Relaxed structures: AlSb/Hg0.1875Zn0.8125Se0.25Te0.75 on AlSb(110)

Each layer is strained to the substrate's lattice, and an alloy is one quasirandom cell.

Bulk Hg0.1875Zn0.8125Se0.25Te0.75, strained in its (110) plane (3 Hg, 4 Se, 12 Te and 13 Zn atoms), relaxed in r2SCAN+rVV10:
32
Lattice="8.7186 0 0 0 12.33 0 0 0 8.4674" pbc="T T T"
Se 2.277 4.519 1.093
Hg 0.079 6.116 1.061
Zn 4.229 6.09 1.087
Se 2.269 10.706 1.076
Te 6.431 10.731 1.075
Zn 4.228 12.208 1.101
Hg 0.049 12.278 1.138
Te 6.441 4.591 1.166
Zn 2.137 3.059 3.134
Te 4.331 1.516 3.175
Zn 6.631 2.945 3.222
Te 4.302 7.749 3.163
Zn 6.507 9.219 3.217
Zn 2.218 9.394 3.197
Se 0.059 1.627 3.272
Te 0.056 7.871 3.251
Te 6.56 4.738 5.182
Zn 0.141 12.323 5.174
Te 2.188 4.644 5.285
Zn 0.051 6.209 5.282
Zn 4.336 6.189 5.266
Se 2.175 10.822 5.255
Te 6.547 10.87 5.28
Zn 4.226 12.232 5.252
Te 0.163 1.538 7.315
Te 0.053 7.86 7.33
Te 4.185 1.396 7.417
Hg 6.484 2.968 7.355
Te 4.317 7.721 7.418
Zn 6.514 9.237 7.374
Zn 2.217 9.406 7.376
Zn 2.224 3.17 7.489

A superlattice of the two layers (32 Al, 6 Hg, 32 Sb, 8 Se, 24 Te and 26 Zn atoms), relaxed in r2SCAN:
128
Lattice="8.7186 0 0 0 12.33 0 0 0 34.372" pbc="T T T"
Al 0.021 -0.001 1.132
Al 4.343 0.004 1.146
Sb 2.184 4.668 1.063
Al 4.309 6.265 1.13
Sb 2.183 10.796 1.064
Sb 6.539 10.835 1.087
Al 0.056 6.255 1.153
Sb 6.539 4.826 1.253
Sb 0.007 1.64 3.245
Sb 4.361 1.64 3.259
Al 2.186 3.19 3.278
Al 6.542 3.179 3.332
Sb 0.011 7.818 3.303
Sb 4.355 7.817 3.294
Al 2.183 9.354 3.296
Al 6.542 9.352 3.287
Al 0.003 0.108 5.439
Al 4.368 0.106 5.448
Sb 2.186 4.712 5.471
Sb 6.545 4.713 5.508
Al 0.007 6.251 5.46
Al 4.364 6.253 5.459
Sb 2.186 10.903 5.469
Sb 6.545 10.891 5.467
Sb 0.009 1.641 7.625
Sb 4.365 1.636 7.634
Sb 0.01 7.81 7.622
Sb 4.364 7.804 7.632
Al 6.545 9.345 7.643
Al 2.189 9.354 7.648
Al 2.189 3.179 7.656
Al 6.544 3.173 7.675
Al 0.01 0.096 9.795
Al 4.366 0.094 9.807
Sb 2.186 4.718 9.842
Sb 6.549 4.726 9.839
Al 0.011 6.263 9.788
Al 4.365 6.263 9.812
Sb 2.187 10.883 9.844
Sb 6.549 10.888 9.822
Sb 0.004 1.626 11.977
Sb 4.373 1.649 11.973
Al 2.183 3.171 12.028
Al 6.553 3.189 12.019
Sb 0.005 7.8 11.957
Sb 4.372 7.82 11.978
Al 2.182 9.339 12.031
Al 6.553 9.356 12.009
Al 0.022 0.072 14.148
Al 4.354 0.109 14.139
Al 0.024 6.257 14.124
Sb 2.205 4.723 14.214
Sb 6.532 4.741 14.197
Al 4.353 6.292 14.151
Sb 2.206 10.87 14.234
Sb 6.529 10.885 14.205
Sb 0.046 1.746 16.212
Sb 0.05 7.899 16.206
Al 6.478 3.092 16.301
Al 6.484 9.248 16.329
Sb 4.33 1.534 16.37
Al 2.262 3.203 16.423
Sb 4.33 7.683 16.412
Al 2.26 9.367 16.465
Hg 0.038 0.087 18.334
Hg 0.044 6.157 18.266
Zn 4.26 12.231 18.417
Se 2.252 4.449 18.533
Te 6.462 4.463 18.549
Zn 4.252 6.023 18.457
Se 2.261 10.694 18.538
Te 6.459 10.7 18.535
Te 4.319 1.405 20.608
Zn 6.631 2.807 20.641
Zn 2.113 2.926 20.568
Te 4.305 7.636 20.588
Te 0.053 7.736 20.645
Zn 6.516 9.097 20.644
Zn 2.208 9.272 20.634
Se 0.05 1.495 20.707
Te 6.553 4.632 22.572
Zn 0.136 12.204 22.603
Te 2.179 4.536 22.698
Zn 0.044 6.107 22.701
Zn 4.327 6.08 22.699
Se 2.172 10.702 22.684
Te 6.541 10.754 22.7
Zn 4.222 12.117 22.683
Te 0.157 1.423 24.744
Te 4.185 1.285 24.846
Hg 6.483 2.869 24.754
Te 0.044 7.737 24.764
Zn 6.51 9.122 24.791
Zn 2.212 9.284 24.799
Zn 2.22 3.057 24.898
Te 4.313 7.602 24.855
Se 2.264 4.41 26.969
Hg 0.054 6.015 26.988
Zn 4.225 5.973 26.997
Se 2.261 10.594 26.956
Te 6.419 10.605 26.97
Zn 4.224 12.096 27.002
Hg 0.027 12.167 27.038
Te 6.43 4.466 27.06
Zn 2.126 2.954 29.004
Te 4.314 1.397 29.081
Zn 6.616 2.824 29.124
Te 4.287 7.625 29.081
Zn 6.49 9.096 29.119
Zn 2.212 9.29 29.072
Se 0.051 1.517 29.179
Te 0.048 7.764 29.191
Te 6.552 4.594 31.091
Se 2.158 10.732 31.116
Zn 0.111 12.22 31.077
Te 2.164 4.523 31.152
Zn 4.338 6.041 31.182
Zn 0.018 6.075 31.204
Te 6.544 10.761 31.164
Zn 4.23 12.123 31.175
Zn 2.167 9.356 33.244
Te 0.089 1.415 33.262
Te 4.258 1.416 33.283
Te 0.013 7.722 33.298
Te 4.344 7.725 33.259
Zn 2.167 3.066 33.372
Zn 6.546 9.281 33.369
Hg 6.533 3.132 33.523
